Relaxed structures from a DFT study of the etch step (*O)2SiF2 + HF(g) → (*O)SiF3 + *OH (HF breaking the Si-O back bond, with a neighbouring group of the surface as the proton's relay) on α-quartz SiO2(0001) with 9.7 geminal silanols per nm²

They can include metastable forms and reference structures, such as a clean host or a free molecule. Learned potentials proposed many of the starting structures, and made any amorphous part.

A slab (F3H27O82Si35), relaxed in r2SCAN+rVV10 with the first 56 atoms held:
147
Lattice="12.8783 0 0 -6.4392 11.153 0 0 0 25" pbc="T T F"
O 4.898 0.035 6
H 0.004 0.703 6.009
O 0.299 1.628 6
H 8.283 2.296 6.009
O 8.578 3.221 6
H 3.683 3.89 6.009
O 3.978 4.815 6
H -0.916 5.483 6.009
O -0.621 6.408 6
H 7.363 7.076 6.009
O 7.658 8.001 6
H 2.764 8.669 6.009
O 3.058 9.595 6
H -1.836 10.263 6.009
H 6.634 0.006 6.192
H 2.035 1.599 6.192
H 10.314 3.192 6.192
H 5.714 4.786 6.192
H 1.115 6.379 6.192
H -3.484 7.972 6.192
H 4.794 9.565 6.192
O 7.541 0.274 6.441
O 2.942 1.867 6.441
O -1.658 3.46 6.441
O 6.621 5.053 6.441
O 2.022 6.647 6.441
O -2.578 8.24 6.441
O 5.701 9.833 6.441
Si 4.106 0.968 7.098
Si -0.493 2.562 7.098
Si 7.786 4.155 7.098
Si 3.187 5.748 7.098
Si -1.413 7.341 7.098
Si 6.866 8.935 7.098
Si 2.267 10.528 7.098
O 9.677 0.513 7.697
O 5.077 2.107 7.697
O 0.478 3.7 7.697
O 8.757 5.293 7.697
O 4.157 6.887 7.697
O -0.442 8.48 7.697
O -5.042 10.073 7.697
O -0.869 1.538 8.291
O 7.41 3.131 8.291
O 2.81 4.724 8.291
O -1.789 6.317 8.291
O 6.49 7.911 8.291
O 1.891 9.504 8.291
O -2.709 11.097 8.291
Si 10.744 0.739 8.89
Si 6.144 2.333 8.89
Si 1.545 3.926 8.89
Si -3.054 5.519 8.89
Si 5.225 7.113 8.89
Si 0.625 8.706 8.89
Si -3.974 10.299 8.89
O 6.627 0.912 9.48
O 2.049 2.523 9.513
O 10.297 4.107 9.5
O 5.704 5.695 9.48
O 1.085 7.29 9.506
O -3.484 8.888 9.484
O 4.797 10.469 9.463
O 10.05 1.57 10.085
O 5.479 3.163 10.102
O 0.856 4.765 10.09
O 9.141 6.385 10.093
O 4.502 7.933 10.072
O -0.067 9.538 10.087
O -4.655 11.139 10.086
Si 1.741 1.471 10.703
Si 9.999 3.061 10.696
Si 5.435 4.663 10.693
Si 0.831 6.251 10.718
Si -3.739 7.88 10.721
Si 4.444 9.432 10.65
Si -0.127 11.032 10.681
O 2.964 9.7 11.232
O 4.837 0.101 11.297
O 0.262 1.693 11.308
O 8.537 3.278 11.341
O 3.975 4.846 11.355
O -0.589 6.457 11.456
O 7.739 8.216 11.46
O -1.757 3.268 11.841
O 6.57 4.925 11.812
O 1.988 6.472 11.826
O -2.566 8.1 11.807
O 5.516 9.612 11.832
O 7.396 0.094 11.862
O 2.83 1.654 11.894
Si 2.313 10.581 12.42
Si 4.152 0.948 12.485
Si -0.446 2.578 12.46
Si 7.859 4.218 12.473
Si 3.275 5.766 12.484
Si 6.861 9.057 12.524
Si -1.33 7.391 12.552
O 9.791 0.554 12.917
O 0.618 3.667 12.985
O 8.954 5.278 12.992
O 4.337 6.845 13.014
O -5.202 10.382 13.046
O 5.2 2.029 13.057
O -0.298 8.497 13.128
H -5.814 11.044 13.405
O -0.822 1.62 13.714
O 7.385 3.355 13.749
O 1.998 9.65 13.701
O -2.638 11.12 13.727
O 2.821 4.88 13.763
O -1.835 6.57 13.843
O 6.474 8.142 13.789
Si 10.741 0.794 14.216
Si 6.184 2.425 14.287
Si 1.544 4.03 14.259
Si -2.99 5.528 14.307
Si 5.269 7.2 14.296
Si 0.777 8.788 14.304
F -3.713 8.827 14.533
O -2.072 4.266 14.784
Si -3.455 10.34 14.838
O 4.956 10.633 14.849
O 1.485 7.485 14.949
O 6.999 1.216 14.982
O 2.255 2.75 14.978
O 6.044 5.945 14.957
H 10.389 3.445 15.114
H 1.042 6.633 15.145
H 4.532 9.794 15.109
H 6.677 0.319 15.205
H -0.331 4.742 15.21
H 5.634 5.093 15.194
H 8.939 1.601 15.265
O 9.904 1.736 15.257
H 4.326 3.137 15.314
O 5.281 3.306 15.332
O 0.632 4.922 15.276
H 3.38 7.799 15.323
O 4.326 8.027 15.345
H 1.723 2.079 15.417
H 8.025 6.158 15.368
O 0.108 9.764 15.431
O 8.973 6.037 15.527
F -4.674 11.123 15.465
H -0.746 9.566 15.833
F -2.472 10.253 16.094

A slab (F3H27O82Si35), relaxed in r2SCAN+rVV10 with the first 56 atoms held:
147
Lattice="12.8783 0 0 -6.4392 11.153 0 0 0 25" pbc="T T F"
O 4.898 0.035 6
H 0.004 0.703 6.009
O 0.299 1.628 6
H 8.283 2.296 6.009
O 8.578 3.221 6
H 3.683 3.89 6.009
O 3.978 4.815 6
H -0.916 5.483 6.009
O -0.621 6.408 6
H 7.363 7.076 6.009
O 7.658 8.001 6
H 2.764 8.669 6.009
O 3.058 9.595 6
H -1.836 10.263 6.009
H 6.634 0.006 6.192
H 2.035 1.599 6.192
H 10.314 3.192 6.192
H 5.714 4.786 6.192
H 1.115 6.379 6.192
H -3.484 7.972 6.192
H 4.794 9.565 6.192
O 7.541 0.274 6.441
O 2.942 1.867 6.441
O -1.658 3.46 6.441
O 6.621 5.053 6.441
O 2.022 6.647 6.441
O -2.578 8.24 6.441
O 5.701 9.833 6.441
Si 4.106 0.968 7.098
Si -0.493 2.562 7.098
Si 7.786 4.155 7.098
Si 3.187 5.748 7.098
Si -1.413 7.341 7.098
Si 6.866 8.935 7.098
Si 2.267 10.528 7.098
O 9.677 0.513 7.697
O 5.077 2.107 7.697
O 0.478 3.7 7.697
O 8.757 5.293 7.697
O 4.157 6.887 7.697
O -0.442 8.48 7.697
O -5.042 10.073 7.697
O -0.869 1.538 8.291
O 7.41 3.131 8.291
O 2.81 4.724 8.291
O -1.789 6.317 8.291
O 6.49 7.911 8.291
O 1.891 9.504 8.291
O -2.709 11.097 8.291
Si 10.744 0.739 8.89
Si 6.144 2.333 8.89
Si 1.545 3.926 8.89
Si -3.054 5.519 8.89
Si 5.225 7.113 8.89
Si 0.625 8.706 8.89
Si -3.974 10.299 8.89
O 6.711 0.92 9.424
O 2.028 2.52 9.526
O 10.278 4.108 9.511
O 5.68 5.685 9.483
O 1.071 7.284 9.498
O -3.47 8.888 9.476
O 4.797 10.485 9.506
O 10.036 1.573 10.077
O 5.462 3.146 10.103
O 0.819 4.755 10.07
O 9.152 6.386 10.098
O 4.553 7.954 10.096
O -0.062 9.546 10.081
O -4.658 11.125 10.099
Si -0.084 11.059 10.624
Si 1.716 1.464 10.714
Si 9.979 3.056 10.706
Si 5.39 4.649 10.69
Si 0.765 6.238 10.69
Si -3.755 7.882 10.704
Si 4.492 9.446 10.708
O 4.862 0.224 11.13
O 0.239 1.663 11.333
O 3.914 4.836 11.322
O 3.017 9.668 11.329
O 8.513 3.263 11.354
O -0.687 6.445 11.374
O 7.705 8.205 11.399
O 7.413 0.093 11.831
O -1.771 3.26 11.844
O 6.514 4.893 11.824
O 1.888 6.441 11.828
O -2.624 8.137 11.845
O 2.808 1.628 11.901
O 5.6 9.653 11.875
Si 4.18 0.942 12.404
Si -0.47 2.558 12.483
Si 7.807 4.188 12.485
Si 3.192 5.741 12.455
Si -1.37 7.364 12.516
Si 2.303 10.582 12.461
Si 6.857 8.925 12.569
O 9.773 0.556 12.96
O 0.599 3.652 12.99
O 8.89 5.265 12.995
O 4.223 6.844 12.978
O -0.306 8.453 13.048
O 5.149 2.046 13.055
H -2.599 10.07 13.155
O -5.112 9.97 13.444
O -2.48 10.949 13.538
O 6.433 7.866 13.691
O -0.879 1.68 13.772
O 7.334 3.336 13.771
O 2.776 4.885 13.758
O -1.876 6.556 13.812
O 1.901 9.701 13.757
Si 10.725 0.804 14.259
Si 6.13 2.397 14.298
Si 1.51 4.03 14.272
Si -3.067 5.562 14.305
Si 5.155 7.088 14.283
Si 0.672 8.802 14.293
O -2.197 4.306 14.859
O 4.951 10.64 14.883
O 6.941 1.164 14.959
O 2.259 2.798 15.015
O 5.85 5.815 14.979
O 1.406 7.542 14.987
Si -4.734 9.914 15.007
H 10.275 3.464 15.149
H 4.532 9.799 15.142
H 6.561 0.293 15.188
H -0.369 4.755 15.229
H 5.442 4.965 15.231
H 0.98 6.683 15.185
F -3.35 9.19 15.235
H 8.901 1.552 15.31
O 9.86 1.718 15.306
H 1.798 2.01 15.32
H 4.25 3.046 15.322
O 0.59 4.944 15.265
H 3.325 7.845 15.293
O 4.284 8.018 15.306
H -1.144 9.604 15.346
O 5.206 3.22 15.37
H 7.93 6.163 15.354
O 8.891 6.241 15.44
O -0.186 9.713 15.354
F 1.818 0.22 15.59
F 7.143 9.167 15.945

A slab (F3H27O82Si35), relaxed in r2SCAN+rVV10 with the first 56 atoms held:
147
Lattice="12.8783 0 0 -6.4392 11.153 0 0 0 25" pbc="T T F"
O 4.898 0.035 6
H 0.004 0.703 6.009
O 0.299 1.628 6
H 8.283 2.296 6.009
O 8.578 3.221 6
H 3.683 3.89 6.009
O 3.978 4.815 6
H -0.916 5.483 6.009
O -0.621 6.408 6
H 7.363 7.076 6.009
O 7.658 8.001 6
H 2.764 8.669 6.009
O 3.058 9.595 6
H -1.836 10.263 6.009
H 6.634 0.006 6.192
H 2.035 1.599 6.192
H 10.314 3.192 6.192
H 5.714 4.786 6.192
H 1.115 6.379 6.192
H -3.484 7.972 6.192
H 4.794 9.565 6.192
O 7.541 0.274 6.441
O 2.942 1.867 6.441
O -1.658 3.46 6.441
O 6.621 5.053 6.441
O 2.022 6.647 6.441
O -2.578 8.24 6.441
O 5.701 9.833 6.441
Si 4.106 0.968 7.098
Si -0.493 2.562 7.098
Si 7.786 4.155 7.098
Si 3.187 5.748 7.098
Si -1.413 7.341 7.098
Si 6.866 8.935 7.098
Si 2.267 10.528 7.098
O 9.677 0.513 7.697
O 5.077 2.107 7.697
O 0.478 3.7 7.697
O 8.757 5.293 7.697
O 4.157 6.887 7.697
O -0.442 8.48 7.697
O -5.042 10.073 7.697
O -0.869 1.538 8.291
O 7.41 3.131 8.291
O 2.81 4.724 8.291
O -1.789 6.317 8.291
O 6.49 7.911 8.291
O 1.891 9.504 8.291
O -2.709 11.097 8.291
Si 10.744 0.739 8.89
Si 6.144 2.333 8.89
Si 1.545 3.926 8.89
Si -3.054 5.519 8.89
Si 5.225 7.113 8.89
Si 0.625 8.706 8.89
Si -3.974 10.299 8.89
O 6.661 0.916 9.456
O 2.033 2.52 9.523
O 10.287 4.108 9.505
O 5.684 5.686 9.476
O 1.07 7.28 9.491
O -3.475 8.881 9.457
O 4.792 10.484 9.507
O 10.04 1.577 10.079
O 5.463 3.159 10.095
O 0.828 4.752 10.076
O 9.138 6.38 10.089
O 4.561 7.954 10.1
O -0.056 9.541 10.087
O -4.641 11.127 10.106
Si 1.74 1.466 10.717
Si 9.999 3.061 10.705
Si 5.409 4.656 10.691
Si 0.775 6.237 10.688
Si -3.75 7.879 10.692
Si 4.509 9.445 10.714
Si -0.088 11.043 10.66
O 4.879 0.138 11.264
O 0.267 1.658 11.347
O 3.94 4.848 11.34
O 8.543 3.281 11.374
O -0.671 6.429 11.382
O 7.714 8.201 11.394
O 3.041 9.656 11.358
O 7.45 0.097 11.826
O -1.741 3.264 11.833
O 6.547 4.919 11.808
O 1.906 6.455 11.816
O -2.606 8.118 11.806
O 2.84 1.654 11.895
O 5.625 9.668 11.869
Si 4.217 1.022 12.442
Si -0.443 2.568 12.481
Si 7.848 4.242 12.479
Si 3.21 5.767 12.453
Si -1.353 7.388 12.493
Si 2.328 10.587 12.473
Si 6.887 8.944 12.561
O 5.265 2.169 12.9
O 9.802 0.555 12.975
O 0.63 3.664 12.979
O 8.933 5.326 12.97
O 4.229 6.883 12.976
O -0.257 8.47 12.984
O -5.08 9.995 13.419
O 3.897 0.113 13.75
O 6.447 7.896 13.69
O -0.858 1.708 13.781
O 7.382 3.429 13.799
O 2.785 4.93 13.767
O -1.837 6.617 13.824
O 1.898 9.726 13.779
H -1.882 10.613 14.013
Si 6.148 2.48 14.23
Si 10.745 0.838 14.273
Si 1.527 4.054 14.265
Si -3.038 5.623 14.292
Si 5.163 7.131 14.278
Si 0.666 8.813 14.268
O 6.936 1.223 14.885
O -2.181 4.359 14.851
O 4.961 10.694 14.943
O 2.288 2.833 15.012
O 5.833 5.856 14.994
O 1.331 7.568 15.042
Si -4.682 9.969 14.974
H 10.288 3.512 15.124
H 0.943 6.671 15.149
H 6.514 0.408 15.201
H 4.218 3.057 15.234
H -0.368 4.77 15.204
O 0.591 4.966 15.247
H 5.414 5.003 15.212
F -3.275 9.303 15.243
H 4.55 9.837 15.16
H 8.908 1.625 15.271
O 9.868 1.782 15.287
H 1.864 2.003 15.258
O 5.173 3.248 15.292
H 7.956 6.222 15.347
H 3.339 7.89 15.305
O 4.293 8.074 15.295
O -0.256 9.763 15.259
O 8.917 6.31 15.421
F 1.761 0.272 15.58
H -0.916 9.328 15.808
F 7.223 9.17 15.906

A slab (F3H27O82Si35), relaxed in r2SCAN+rVV10 with the first 56 atoms held:
147
Lattice="12.8783 0 0 -6.4392 11.153 0 0 0 25" pbc="T T F"
O 4.898 0.035 6
H 0.004 0.703 6.009
O 0.299 1.628 6
H 8.283 2.296 6.009
O 8.578 3.222 6
H 3.683 3.89 6.009
O 3.978 4.815 6
H -0.916 5.483 6.009
O -0.621 6.408 6
H 7.363 7.076 6.009
O 7.658 8.001 6
H 2.764 8.669 6.009
O 3.058 9.595 6
H -1.836 10.263 6.009
H 6.634 0.006 6.192
H 2.035 1.599 6.192
H 10.314 3.192 6.192
H 5.714 4.786 6.192
H 1.115 6.379 6.192
H -3.484 7.972 6.192
H 4.794 9.565 6.192
O 7.541 0.274 6.441
O 2.942 1.867 6.441
O -1.658 3.46 6.441
O 6.621 5.054 6.441
O 2.022 6.647 6.441
O -2.578 8.24 6.441
O 5.701 9.833 6.441
Si 4.106 0.968 7.098
Si -0.493 2.562 7.098
Si 7.786 4.155 7.098
Si 3.186 5.748 7.098
Si -1.413 7.342 7.098
Si 6.866 8.935 7.098
Si 2.267 10.528 7.098
O 9.677 0.514 7.697
O 5.077 2.107 7.697
O 0.478 3.7 7.697
O 8.757 5.293 7.697
O 4.157 6.887 7.697
O -0.442 8.48 7.697
O -5.042 10.073 7.697
O -0.869 1.538 8.291
O 7.41 3.131 8.291
O 2.81 4.724 8.291
O -1.789 6.317 8.291
O 6.49 7.911 8.291
O 1.891 9.504 8.291
O -2.709 11.097 8.291
Si 10.744 0.739 8.89
Si 6.144 2.333 8.89
Si 1.545 3.926 8.89
Si -3.054 5.519 8.89
Si 5.224 7.113 8.89
Si 0.625 8.706 8.89
Si -3.974 10.299 8.89
O 6.629 0.913 9.477
O 2.042 2.522 9.517
O 10.296 4.104 9.495
O 5.706 5.696 9.482
O 1.086 7.291 9.505
O -3.481 8.886 9.479
O 4.789 10.47 9.473
O 10.051 1.572 10.087
O 5.476 3.165 10.101
O 0.855 4.766 10.089
O 9.145 6.38 10.095
O 4.5 7.933 10.072
O -0.065 9.542 10.089
O -4.652 11.137 10.089
Si 1.74 1.468 10.709
Si 10.006 3.063 10.697
Si 5.436 4.663 10.694
Si 0.823 6.252 10.714
Si -3.745 7.878 10.714
Si 4.448 9.429 10.663
Si -0.116 11.036 10.682
O 4.854 0.113 11.313
O 0.265 1.687 11.323
O 2.971 9.685 11.262
O 8.549 3.281 11.354
O 3.976 4.855 11.356
O -0.607 6.455 11.436
O 7.719 8.189 11.429
O -1.745 3.279 11.834
O 6.571 4.92 11.816
O 1.976 6.475 11.828
O -2.583 8.106 11.814
O 5.524 9.601 11.84
O 7.416 0.109 11.851
O 2.838 1.663 11.891
Si 2.319 10.588 12.433
Si 4.182 1.002 12.476
Si -0.439 2.588 12.464
Si 7.869 4.23 12.477
Si 3.274 5.781 12.477
Si -1.331 7.402 12.534
Si 6.88 9.045 12.515
O 9.809 0.551 12.928
O 5.222 2.125 12.99
O 0.631 3.682 12.974
O 8.956 5.303 12.986
O 4.333 6.865 13.006
O -5.129 10.316 13.032
O -0.263 8.493 13.069
H -5.652 10.882 13.616
O -0.833 1.68 13.745
O 1.965 9.686 13.728
O 3.881 0.077 13.771
O 7.409 3.38 13.772
O 2.823 4.907 13.767
O -1.824 6.594 13.839
O 6.495 8.13 13.787
Si 10.754 0.814 14.226
Si 6.178 2.461 14.261
Si 1.542 4.059 14.252
Si -2.998 5.572 14.303
Si 5.271 7.211 14.288
Si 0.75 8.792 14.293
O -2.098 4.306 14.807
O 6.955 1.207 14.928
O 4.996 10.664 14.864
O 2.248 2.792 15
O 6.024 5.95 14.962
O 1.449 7.518 14.999
H 10.362 3.481 15.122
H 1.027 6.641 15.136
F -3.193 9.109 15.148
H 4.573 9.821 15.111
Si -3.152 10.668 15.121
H 6.55 0.377 15.231
H -0.345 4.775 15.187
H 5.607 5.101 15.195
H 8.928 1.592 15.252
O 9.891 1.734 15.268
H 4.315 3.144 15.31
O 5.269 3.314 15.323
O 0.618 4.958 15.254
H 8.006 6.2 15.347
H 3.386 7.834 15.309
O 4.333 8.054 15.332
H 1.703 2.13 15.436
O -0.043 9.717 15.395
F 1.857 0.08 15.491
O 8.961 6.13 15.498
H -0.319 9.316 16.221
F 4.187 0 16.322
